Relaxed crystal structures

TlInSnTe4 (I-4), relaxed in r2SCAN+rVV10:
{"group": "I-4", "cell": {"a": 7.609, "c": 9.056}, "sites": [["Tl", "2a", 0, 0, 0], ["Sn", "2b", 0, 0, 0.5], ["In", "2c", 0, 0.5, 0.25], ["Te", "8g", 0.2143, 0.2163, 0.6643]]}

CsInSnTe4 (I-4), relaxed in r2SCAN+rVV10:
{"group": "I-4", "cell": {"a": 8.006, "c": 9.6}, "sites": [["Cs", "2a", 0, 0, 0], ["Sn", "2b", 0, 0, 0.5], ["In", "2c", 0, 0.5, 0.25], ["Te", "8g", 0.2192, 0.1849, 0.6591]]}

BaHgSnTe4 (I-4), relaxed in r2SCAN:
{"group": "I-4", "cell": {"a": 7.787, "c": 9.098}, "sites": [["Ba", "2a", 0, 0, 0], ["Sn", "2b", 0, 0, 0.5], ["Hg", "2c", 0, 0.5, 0.25], ["Te", "8g", 0.2035, 0.2059, 0.6747]]}

BaHgGeTe4 (I-4), relaxed in r2SCAN+rVV10:
{"group": "I-4", "cell": {"a": 7.546, "c": 8.859}, "sites": [["Ba", "2a", 0, 0, 0], ["Ge", "2b", 0, 0, 0.5], ["Hg", "2c", 0, 0.5, 0.25], ["Te", "8g", 0.1912, 0.2055, 0.6669]]}

BaHgSiTe4 (I-4), relaxed in r2SCAN+rVV10:
{"group": "I-4", "cell": {"a": 7.503, "c": 8.82}, "sites": [["Ba", "2a", 0, 0, 0], ["Si", "2b", 0, 0, 0.5], ["Hg", "2c", 0, 0.5, 0.25], ["Te", "8g", 0.1873, 0.2018, 0.6619]]}

BaCdSnTe4 (I-4), relaxed in r2SCAN:
{"group": "I-4", "cell": {"a": 7.795, "c": 9.075}, "sites": [["Ba", "2a", 0, 0, 0], ["Sn", "2b", 0, 0, 0.5], ["Cd", "2c", 0, 0.5, 0.25], ["Te", "8g", 0.2053, 0.2045, 0.6743]]}

RaCdSnTe4 (I-4), relaxed in r2SCAN:
{"group": "I-4", "cell": {"a": 7.877, "c": 9.274}, "sites": [["Ra", "2a", 0, 0, 0], ["Sn", "2b", 0, 0, 0.5], ["Cd", "2c", 0, 0.5, 0.25], ["Te", "8g", 0.207, 0.1979, 0.6715]]}

RaCdSnTe4 (I-4), relaxed in r2SCAN+rVV10:
{"group": "I-4", "cell": {"a": 7.792, "c": 9.133}, "sites": [["Ra", "2a", 0, 0, 0], ["Sn", "2b", 0, 0, 0.5], ["Cd", "2c", 0, 0.5, 0.25], ["Te", "8g", 0.205, 0.2036, 0.6734]]}
